Relaxed structures from a DFT study of vanadium on W's site in free-standing monolayer 2H-WTe2

They can include metastable forms and reference structures, such as a clean host or a free molecule. Learned potentials proposed many of the starting structures, and made any amorphous part.

A slab (Te72VW35, charge -2, net moment 1 μB), relaxed in r2SCAN+rVV10:
108
Lattice="21.2283 0 0 -10.6142 18.3843 0 0 0 20" pbc="T T F"
Te 0 2.035 8.248
Te 3.534 2.04 8.195
Te 7.072 2.037 8.212
Te 10.614 2.04 8.204
Te 14.156 2.037 8.212
Te 17.693 2.041 8.195
Te -1.767 5.116 8.191
Te 1.766 5.116 8.19
Te 5.299 5.106 8.212
Te 8.843 5.106 8.206
Te 12.384 5.106 8.205
Te 15.928 5.106 8.212
Te -3.536 8.175 8.202
Te 0 8.172 8.211
Te 3.536 8.175 8.203
Te 7.073 8.172 8.204
Te 10.614 8.173 8.205
Te 14.154 8.172 8.204
Te -5.303 11.234 8.203
Te -1.767 11.236 8.201
Te 1.766 11.236 8.2
Te 5.302 11.234 8.202
Te 8.842 11.241 8.212
Te 12.386 11.241 8.212
Te -7.067 14.296 8.191
Te -3.537 14.298 8.211
Te 0 14.296 8.201
Te 3.537 14.298 8.211
Te 7.067 14.296 8.191
Te 10.614 14.303 8.195
Te -8.852 17.367 8.248
Te -5.3 17.356 8.191
Te -1.767 17.359 8.203
Te 1.766 17.359 8.202
Te 5.3 17.356 8.191
Te 8.851 17.366 8.246
W 3.594 0.013 10
W 17.634 0.013 10
V 21.226 -0.002 10
W 1.808 3.107 10
W 5.294 3.056 10
W 8.848 3.063 10
W 12.38 3.063 10
W 15.934 3.057 10
W 19.419 3.106 10
W -3.523 6.14 10
W 0 6.124 10
W 3.521 6.139 10
W 7.076 6.131 10
W 10.614 6.128 10
W 14.151 6.131 10
W -5.304 9.194 10
W -1.772 9.2 10
W 1.772 9.201 10
W 5.304 9.194 10
W 8.842 9.19 10
W 12.385 9.19 10
W -3.533 12.25 10
W 3.532 12.25 10
W -7.059 12.264 10
W 0 12.256 10
W 7.058 12.264 10
W 10.614 12.271 10
W -5.311 15.322 10
W -1.761 15.319 10
W 1.76 15.319 10
W 5.311 15.322 10
W 8.828 15.266 10
W 12.4 15.265 10
W -3.537 18.365 10
W 0 18.381 10
W 3.535 18.365 10
Te 0 2.035 11.752
Te 3.534 2.04 11.805
Te 7.072 2.037 11.788
Te 10.614 2.04 11.796
Te 14.156 2.037 11.787
Te 17.693 2.041 11.805
Te -1.767 5.116 11.809
Te 1.766 5.116 11.81
Te 5.299 5.106 11.788
Te 8.843 5.106 11.794
Te 12.384 5.106 11.795
Te 15.928 5.106 11.788
Te -3.537 8.175 11.798
Te 0 8.172 11.789
Te 3.536 8.175 11.797
Te 7.073 8.172 11.796
Te 10.614 8.173 11.794
Te 14.154 8.172 11.796
Te -5.303 11.234 11.798
Te -1.766 11.236 11.799
Te 1.766 11.236 11.8
Te 5.302 11.234 11.798
Te 8.842 11.241 11.787
Te 12.386 11.241 11.788
Te -7.067 14.296 11.809
Te -3.537 14.298 11.789
Te 0 14.296 11.799
Te 3.537 14.298 11.789
Te 7.067 14.296 11.809
Te 10.614 14.303 11.805
Te -8.852 17.367 11.752
Te -5.3 17.356 11.809
Te -1.767 17.359 11.797
Te 1.766 17.359 11.798
Te 5.3 17.357 11.809
Te 8.851 17.366 11.754

A slab (Te72VW35, charge -2, net moment 1 μB), relaxed in r2SCAN+rVV10:
108
Lattice="21.2283 0 0 -10.6142 18.3843 0 0 0 20" pbc="T T F"
Te -0.001 2.035 8.249
Te 3.537 2.041 8.194
Te 7.074 2.038 8.211
Te 10.616 2.041 8.203
Te 14.157 2.037 8.214
Te 17.694 2.042 8.193
Te -1.765 5.119 8.189
Te 1.769 5.116 8.19
Te 5.302 5.107 8.211
Te 8.845 5.107 8.206
Te 12.387 5.107 8.204
Te 15.93 5.108 8.212
Te -3.535 8.176 8.202
Te 0.002 8.173 8.21
Te 3.538 8.176 8.203
Te 7.075 8.173 8.203
Te 10.616 8.174 8.205
Te 14.156 8.173 8.204
Te -5.3 11.235 8.201
Te -1.764 11.238 8.201
Te 1.768 11.237 8.2
Te 5.305 11.236 8.202
Te 8.844 11.242 8.213
Te 12.389 11.242 8.212
Te -7.063 14.295 8.191
Te -3.534 14.299 8.209
Te 0.002 14.297 8.2
Te 3.539 14.299 8.212
Te 7.069 14.297 8.191
Te 10.616 14.303 8.195
Te -8.846 17.364 8.244
Te -5.296 17.357 8.19
Te -1.764 17.36 8.202
Te 1.768 17.36 8.202
Te 5.3 17.356 8.189
Te 8.852 17.369 8.251
W 3.596 0.012 9.999
W 10.615 -0.002 10
W 17.628 0.017 10
W 1.809 3.106 9.999
W 5.297 3.058 9.999
W 8.85 3.063 9.999
W 12.38 3.065 9.999
W 15.937 3.058 9.999
W 19.416 3.111 9.999
W -3.519 6.141 9.999
W 0.002 6.124 9.999
W 3.525 6.139 9.999
W 7.077 6.133 9.999
W 10.617 6.129 9.999
W 14.153 6.132 9.999
W -5.302 9.196 9.999
W -1.77 9.201 9.999
W 1.773 9.202 9.999
W 5.307 9.195 10
W 8.844 9.19 10
W 12.387 9.191 10
W 3.534 12.249 10
W -7.055 12.263 9.999
W -3.531 12.251 9.999
W 0.003 12.257 10
W 7.06 12.265 10
W 10.617 12.272 10
W -5.307 15.323 9.999
W -1.759 15.319 9.999
W 1.761 15.32 10
W 5.314 15.325 10
W 8.831 15.265 10
W 12.403 15.266 9.999
V -10.603 18.38 9.999
W -3.533 18.366 9.999
W 3.538 18.363 10
Te -0.001 2.036 11.749
Te 8.853 17.37 11.748
Te 3.537 2.041 11.803
Te 7.074 2.038 11.787
Te 10.615 2.041 11.796
Te 14.157 2.038 11.786
Te 17.694 2.043 11.805
Te -1.765 5.119 11.809
Te 1.769 5.116 11.808
Te 5.302 5.107 11.787
Te 8.845 5.107 11.793
Te 12.387 5.107 11.795
Te 15.93 5.108 11.786
Te -3.535 8.176 11.797
Te 0.002 8.173 11.788
Te 3.538 8.175 11.796
Te 7.075 8.173 11.796
Te 10.616 8.173 11.794
Te 14.156 8.173 11.795
Te -5.3 11.235 11.798
Te -1.764 11.237 11.798
Te 1.768 11.237 11.8
Te 5.305 11.235 11.798
Te 8.844 11.242 11.787
Te 12.389 11.242 11.787
Te -7.063 14.295 11.807
Te -3.534 14.299 11.789
Te 0.001 14.296 11.8
Te 3.538 14.299 11.788
Te 7.069 14.297 11.809
Te 10.617 14.303 11.805
Te -8.846 17.365 11.754
Te -5.297 17.357 11.808
Te -1.764 17.36 11.797
Te 1.767 17.361 11.798
Te 5.3 17.357 11.811

A slab (Te72VW35, charge -2, net moment 3 μB), relaxed in r2SCAN+rVV10:
108
Lattice="21.2283 0 0 -10.6142 18.3843 0 0 0 20" pbc="T T F"
Te -1.765 5.193 8.086
Te 5.236 17.321 8.087
Te 3.532 2.031 8.195
Te 7.077 2.039 8.211
Te 10.616 2.041 8.198
Te 14.165 2.027 8.204
Te 1.756 5.118 8.205
Te 5.297 5.104 8.212
Te 8.847 5.106 8.202
Te 12.398 5.1 8.219
Te 15.945 5.107 8.205
Te -3.539 8.181 8.222
Te 0.01 8.183 8.217
Te 3.54 8.178 8.196
Te 7.077 8.172 8.209
Te 10.617 8.171 8.204
Te 14.157 8.171 8.198
Te -5.296 11.237 8.193
Te -1.764 11.242 8.194
Te 1.765 11.241 8.198
Te 5.305 11.234 8.197
Te 8.846 11.246 8.214
Te 12.39 11.235 8.211
Te -7.062 14.286 8.2
Te -3.53 14.297 8.21
Te -0.001 14.296 8.195
Te 3.536 14.289 8.218
Te 7.063 14.308 8.207
Te 10.623 14.307 8.194
Te -8.797 17.333 8.167
Te -5.289 17.359 8.199
Te -1.765 17.356 8.192
Te 1.762 17.363 8.222
Te -0.029 2.026 8.288
Te 17.745 2.014 8.294
Te 8.842 17.395 8.289
W 10.591 0.005 10
W 12.387 3.039 10.001
W 1.812 3.093 9.998
W 5.296 3.051 9.999
W 8.855 3.067 10
W 15.902 3.077 10
W -1.753 3.337 9.999
W -3.484 6.115 10
W -0.051 6.123 9.999
W 7.079 6.125 10
W 10.612 6.13 10.001
W 14.178 6.139 10.001
W 3.526 6.152 10
W -1.762 9.219 10
W 1.788 9.211 10
W 5.302 9.197 10.001
W 8.851 9.193 10.001
W 12.389 9.183 10.001
W 15.907 9.212 10.001
W -7.049 12.246 10
W -3.529 12.246 10
W 3.534 12.236 10.001
W -0.004 12.261 10.001
W 7.054 12.257 10.001
W 10.625 12.272 10.001
W -8.821 15.293 10
W -5.3 15.319 9.999
W -1.755 15.322 10
W 1.753 15.305 10.001
W 8.847 15.269 10
W 5.289 15.371 10.001
W 6.847 18.241 10
V -10.437 18.279 9.999
W 3.576 18.349 10.001
W -7.042 18.375 9.998
W -3.516 18.367 9.999
Te -0.028 2.026 11.709
Te 17.747 2.014 11.706
Te 8.844 17.396 11.711
Te 3.532 2.031 11.802
Te 7.076 2.038 11.787
Te 10.615 2.041 11.802
Te 14.166 2.027 11.797
Te 1.756 5.117 11.794
Te 5.296 5.103 11.787
Te 8.846 5.106 11.799
Te 12.398 5.1 11.783
Te 15.946 5.106 11.796
Te -3.539 8.18 11.779
Te 0.01 8.182 11.783
Te 3.54 8.177 11.805
Te 7.076 8.172 11.793
Te 10.617 8.171 11.799
Te 14.157 8.172 11.804
Te -5.296 11.238 11.808
Te -1.765 11.242 11.806
Te 1.764 11.241 11.803
Te 5.305 11.234 11.805
Te 8.847 11.247 11.788
Te 12.391 11.236 11.79
Te -7.062 14.287 11.799
Te -3.531 14.297 11.79
Te -0.002 14.296 11.806
Te 3.536 14.289 11.784
Te 7.064 14.309 11.795
Te 10.624 14.308 11.806
Te -8.796 17.334 11.831
Te -5.29 17.359 11.799
Te -1.766 17.356 11.808
Te 1.761 17.363 11.78
Te -1.764 5.192 11.913
Te 5.237 17.322 11.914

A slab (Te72VW35, charge +1), relaxed in rev-vdW-DF2:
108
Lattice="21.2486 0 0 -10.6243 18.4018 0 0 0 20" pbc="T T F"
Te -1.769 5.125 8.149
Te 0.002 2.021 8.233
Te 3.547 2.047 8.168
Te 7.089 2.045 8.179
Te 10.622 2.044 8.18
Te 14.165 2.042 8.184
Te 17.714 2.041 8.194
Te 1.769 5.116 8.175
Te 5.309 5.111 8.196
Te 8.854 5.114 8.181
Te 12.397 5.111 8.187
Te 15.939 5.112 8.187
Te -3.541 8.177 8.189
Te 0.001 8.176 8.195
Te 3.543 8.184 8.176
Te 7.083 8.18 8.181
Te 10.623 8.176 8.18
Te 14.165 8.182 8.18
Te -5.311 11.246 8.18
Te 1.771 11.247 8.182
Te 5.308 11.241 8.175
Te 8.853 11.248 8.195
Te 12.397 11.241 8.181
Te -1.771 11.25 8.178
Te -7.089 14.317 8.192
Te -3.538 14.311 8.178
Te -0.003 14.31 8.178
Te 3.543 14.313 8.191
Te 7.081 14.314 8.184
Te 10.625 14.305 8.162
Te -8.878 17.394 8.2
Te -5.316 17.382 8.186
Te -1.771 17.379 8.183
Te 1.774 17.38 8.191
Te 5.302 17.372 8.152
Te 8.875 17.391 8.227
W 3.538 0.019 9.999
W 7.085 0.005 10
W 10.622 0.002 10
W 5.314 3.047 10
W -1.783 3.133 10
W 1.811 3.086 9.999
W 8.855 3.071 10
W 12.39 3.059 10
W 15.935 3.064 10
W -3.522 6.12 10
W -0.015 6.109 10
W 7.088 6.139 10
W 10.624 6.134 10
W 14.17 6.143 10
W 3.527 6.151 10
W -1.774 9.215 10
W 1.781 9.204 10
W 5.312 9.201 10
W 8.855 9.194 10
W 12.39 9.197 10
W 15.933 9.202 10
W -3.542 12.268 10
W -0.001 12.268 10
W 3.546 12.261 10
W 7.061 12.266 10
W 10.639 12.281 10
W 14.167 12.26 10
W -5.3 15.332 9.999
W -1.77 15.333 10
W 1.759 15.329 10
W 8.872 15.3 9.999
W 12.366 15.33 9.999
W 5.317 15.358 10
V -10.598 18.38 10
W 3.564 18.397 10
W 7.027 18.38 10
Te 0.002 2.021 11.767
Te 3.547 2.047 11.831
Te 7.088 2.045 11.821
Te 10.622 2.044 11.82
Te 14.165 2.043 11.817
Te 17.714 2.041 11.805
Te 1.769 5.116 11.824
Te 5.309 5.111 11.804
Te 8.854 5.114 11.819
Te 12.397 5.111 11.813
Te 15.939 5.112 11.814
Te -3.541 8.177 11.811
Te 0.001 8.175 11.805
Te 3.543 8.184 11.825
Te 7.083 8.18 11.82
Te 10.623 8.176 11.821
Te 14.165 8.182 11.82
Te -5.311 11.246 11.819
Te 1.77 11.247 11.818
Te 5.308 11.242 11.825
Te 8.853 11.248 11.805
Te 12.397 11.242 11.819
Te -1.771 11.25 11.822
Te -7.089 14.317 11.807
Te -3.539 14.311 11.821
Te -0.004 14.31 11.822
Te 3.543 14.313 11.809
Te 7.082 14.314 11.816
Te 10.625 14.306 11.837
Te -8.878 17.394 11.799
Te -5.316 17.382 11.812
Te -1.772 17.379 11.817
Te 1.773 17.38 11.81
Te 5.303 17.373 11.848
Te 8.875 17.391 11.772
Te -1.769 5.125 11.851

A slab (Te72VW35, net moment 1 μB), relaxed in rev-vdW-DF2:
108
Lattice="21.2486 0 0 -10.6243 18.4018 0 0 0 20" pbc="T T F"
Te 0.003 2.022 8.226
Te 3.546 2.046 8.171
Te 7.086 2.044 8.184
Te 10.623 2.043 8.183
Te 14.167 2.041 8.187
Te 17.714 2.041 8.196
Te -1.769 5.123 8.159
Te 1.769 5.116 8.179
Te 5.309 5.112 8.194
Te 8.854 5.113 8.184
Te 12.397 5.11 8.191
Te 15.94 5.112 8.187
Te -3.541 8.179 8.19
Te 0.001 8.179 8.193
Te 3.543 8.183 8.18
Te 7.082 8.18 8.186
Te 10.624 8.178 8.185
Te 14.165 8.18 8.183
Te -5.311 11.247 8.184
Te -1.77 11.249 8.181
Te 1.77 11.247 8.187
Te 5.309 11.244 8.182
Te 8.852 11.248 8.196
Te 12.397 11.243 8.186
Te -7.086 14.315 8.186
Te -3.541 14.312 8.185
Te -0.002 14.311 8.182
Te 3.542 14.312 8.194
Te 7.079 14.313 8.182
Te 10.625 14.307 8.173
Te -8.88 17.394 8.207
Te -5.316 17.381 8.185
Te -1.771 17.378 8.184
Te 1.771 17.379 8.191
Te 5.304 17.372 8.162
Te 8.875 17.389 8.227
W 3.545 0.015 9.998
W 7.085 -0.001 10
W 10.62 0.002 10.001
W -1.778 3.12 9.999
W 1.806 3.083 9.998
W 5.311 3.054 9.999
W 8.855 3.069 10.001
W 12.393 3.059 10.002
W 15.935 3.067 10.001
W -3.527 6.126 10
W -0.011 6.121 10
W 3.531 6.148 10
W 7.087 6.136 10.002
W 10.623 6.135 10.002
W 14.171 6.14 10.002
W -1.772 9.211 10.001
W 1.778 9.203 10.002
W 5.31 9.202 10.003
W 8.854 9.197 10.003
W 12.394 9.198 10.002
W 15.933 9.203 10.001
W -7.08 12.266 10.001
W -3.539 12.267 10.001
W -0.002 12.269 10.002
W 3.543 12.262 10.003
W 7.067 12.27 10.003
W 10.634 12.275 10.002
W -5.31 15.334 10
W -1.769 15.334 10.001
W 1.762 15.33 10.002
W 8.859 15.298 10.001
W 12.383 15.324 10
W 5.317 15.351 10.002
V -10.609 18.393 9.999
W 3.555 18.395 10.002
W 7.036 18.383 10
Te 0.004 2.022 11.771
Te 3.545 2.046 11.826
Te 7.085 2.043 11.816
Te 10.622 2.043 11.819
Te 14.168 2.042 11.816
Te 17.715 2.041 11.805
Te -1.768 5.122 11.84
Te 1.768 5.114 11.82
Te 5.308 5.11 11.807
Te 8.853 5.112 11.819
Te 12.397 5.11 11.812
Te 15.941 5.112 11.815
Te -3.541 8.178 11.811
Te 0.001 8.177 11.808
Te 3.542 8.182 11.823
Te 7.082 8.179 11.818
Te 10.624 8.178 11.82
Te 14.166 8.18 11.82
Te -5.311 11.247 11.818
Te -1.771 11.249 11.821
Te 1.769 11.246 11.818
Te 5.309 11.243 11.824
Te 8.853 11.249 11.81
Te 12.398 11.244 11.817
Te -7.086 14.316 11.814
Te -3.542 14.313 11.816
Te -0.003 14.311 11.821
Te 3.542 14.313 11.811
Te 7.08 14.314 11.822
Te 10.626 14.309 11.829
Te -8.879 17.395 11.791
Te -5.317 17.381 11.813
Te -1.773 17.378 11.818
Te 1.771 17.38 11.812
Te 5.305 17.373 11.841
Te 8.876 17.39 11.773

A slab (Te72VW35, charge -1), relaxed in rev-vdW-DF2:
108
Lattice="21.2486 0 0 -10.6243 18.4018 0 0 0 20" pbc="T T F"
Te 0 2.018 8.222
Te 3.538 2.043 8.181
Te 7.08 2.041 8.188
Te 10.624 2.043 8.185
Te 14.168 2.042 8.188
Te 17.709 2.044 8.182
Te -1.768 5.114 8.178
Te 1.767 5.113 8.178
Te 5.307 5.111 8.19
Te 8.852 5.111 8.186
Te 12.396 5.112 8.187
Te 15.941 5.112 8.19
Te -3.54 8.18 8.185
Te 0 8.178 8.191
Te 3.54 8.18 8.185
Te 7.082 8.179 8.186
Te 10.624 8.18 8.189
Te 14.167 8.18 8.187
Te -5.311 11.246 8.186
Te -1.769 11.246 8.183
Te 1.77 11.246 8.183
Te 5.312 11.246 8.185
Te 8.852 11.249 8.19
Te 12.397 11.249 8.191
Te -7.081 14.314 8.177
Te -3.542 14.312 8.189
Te 0 14.311 8.182
Te 3.543 14.313 8.188
Te 7.082 14.314 8.177
Te 10.625 14.314 8.183
Te -8.878 17.392 8.221
Te -5.313 17.376 8.177
Te -1.771 17.377 8.182
Te 1.771 17.378 8.182
Te 5.313 17.377 8.177
Te 8.877 17.393 8.221
V -0.001 0 10
W 3.567 0.006 9.999
W 17.68 0.006 9.999
W 1.789 3.088 10
W 5.307 3.063 10
W 8.854 3.065 9.999
W 12.394 3.065 9.999
W 15.941 3.064 10
W 19.459 3.088 10
W -3.532 6.139 10.001
W 0 6.129 10.001
W 3.531 6.139 10
W 7.082 6.136 10.001
W 10.624 6.133 10.001
W 14.165 6.136 10.001
W -5.311 9.201 10.001
W -1.773 9.206 10.001
W 1.774 9.206 10
W 5.31 9.201 10.001
W 8.851 9.201 10.001
W 12.397 9.2 10.002
W -7.074 12.274 10.001
W -3.538 12.264 10
W 0 12.267 9.999
W 3.539 12.264 9.999
W 7.075 12.273 10
W 10.624 12.273 10.001
W -5.316 15.336 9.999
W -1.766 15.335 9.998
W 1.767 15.335 9.998
W 5.317 15.337 9.999
W 8.845 15.309 10
W 12.405 15.309 10
W -3.541 18.391 9.998
W 0 18.398 9.998
W 3.541 18.392 9.998
Te -0.001 2.018 11.778
Te 3.538 2.043 11.818
Te 7.08 2.04 11.81
Te 10.624 2.042 11.813
Te 14.168 2.04 11.81
Te 17.709 2.043 11.818
Te -1.768 5.113 11.823
Te 1.768 5.113 11.823
Te 5.307 5.11 11.81
Te 8.852 5.11 11.814
Te 12.396 5.11 11.814
Te 15.941 5.111 11.811
Te -3.54 8.18 11.817
Te 0 8.178 11.81
Te 3.54 8.18 11.816
Te 7.081 8.179 11.815
Te 10.624 8.179 11.815
Te 14.167 8.179 11.816
Te -5.31 11.247 11.816
Te -1.769 11.247 11.817
Te 1.77 11.247 11.816
Te 5.311 11.246 11.815
Te 8.851 11.25 11.812
Te 12.397 11.25 11.812
Te -7.08 14.315 11.823
Te -3.541 14.313 11.81
Te 0.001 14.312 11.814
Te 3.543 14.313 11.809
Te 7.081 14.315 11.822
Te 10.625 14.316 11.818
Te -8.877 17.393 11.779
Te -5.313 17.376 11.821
Te -1.77 17.377 11.814
Te 1.77 17.378 11.813
Te 5.312 17.377 11.821
Te 8.876 17.394 11.779
